Relaxed point defects in Li4Mn2Hg29Se32 (Cmm2)

Each is one defect in a periodic cell, named by the atoms that it adds and removes. Nearby atoms may have rearranged, and its site needn't be the most stable one. Unless it was free, the lattice is the bulk crystal's, which may come from another functional.

One interstitial H atom (HHg29Li4Mn2Se32), relaxed in r2SCAN+rVV10 with the lattice free:
68
Lattice="-8.6971 -8.6639 0.0796 -8.6971 8.6639 0.0796 -17.2813 0 -12.1757" pbc="T T T"
Hg -21.631 -4.36 -12.102
Hg -21.631 4.357 -12.102
Hg -26.78 -0.001 -11.865
Se -28.03 -4.337 -10.654
Se -19.416 -0.001 -10.703
Se -15.29 -0.001 -10.694
Se -28.03 4.335 -10.654
Se -23.765 -4.345 -10.568
Se -23.843 -0.001 -10.645
Se -23.765 4.343 -10.568
Se -28.997 -0.001 -9.829
Hg -19.545 -2.18 -9.203
Li -26.236 -0.001 -9.199
Hg -19.545 2.178 -9.203
Hg -23.744 -6.52 -9.051
Hg -23.594 -2.111 -9.117
Li -17.357 -0.001 -9.146
Hg -23.594 2.109 -9.117
Hg -23.744 6.518 -9.051
Hg -19.582 -6.129 -8.874
H -30.145 -0.001 -8.871
Hg -19.582 6.127 -8.874
Se -17.307 -2.155 -7.607
Se -25.922 -2.12 -7.57
Se -25.922 2.117 -7.57
Se -17.307 2.152 -7.607
Se -21.55 -2.274 -7.445
Se -13.02 -2.315 -7.398
Se -21.55 2.272 -7.445
Se -13.02 2.312 -7.398
Hg -21.685 -0.001 -6.071
Hg -17.363 -4.374 -6.002
Mn -12.976 -4.391 -5.995
Hg -17.382 -0.001 -6.01
Hg -12.92 -0.001 -6.019
Hg -8.648 -0.001 -6.031
Hg -17.363 4.372 -6.002
Mn -12.976 4.389 -5.995
Se -15.07 -4.302 -4.63
Se -15.07 4.3 -4.63
Se -19.57 -4.338 -4.53
Se -23.783 -0.001 -4.469
Se -15.168 -0.001 -4.47
Se -10.773 -0.001 -4.492
Se -19.57 4.336 -4.53
Se -19.487 -0.001 -4.384
Hg -15.123 -6.441 -3.056
Hg -15.123 6.439 -3.056
Hg -10.649 -2.224 -2.969
Hg -10.649 2.222 -2.969
Hg -10.766 -6.389 -2.921
Hg -15.107 -2.26 -2.928
Li -17.298 -0.001 -2.927
Hg -15.107 2.258 -2.928
Hg -10.766 6.387 -2.921
Se -12.969 -6.45 -1.453
Se -12.903 -2.178 -1.458
Se -8.489 -2.047 -1.533
Se -8.489 2.045 -1.533
Se -12.903 2.176 -1.458
Se -12.969 6.448 -1.453
Se -17.267 -2.074 -1.355
Se -17.267 2.072 -1.355
Hg -8.548 -4.213 -0.12
Hg -4.436 -0.001 -0.073
Hg -8.548 4.211 -0.12
Hg -13.166 -0.001 0.014
Li -0.063 -0.001 -0.012
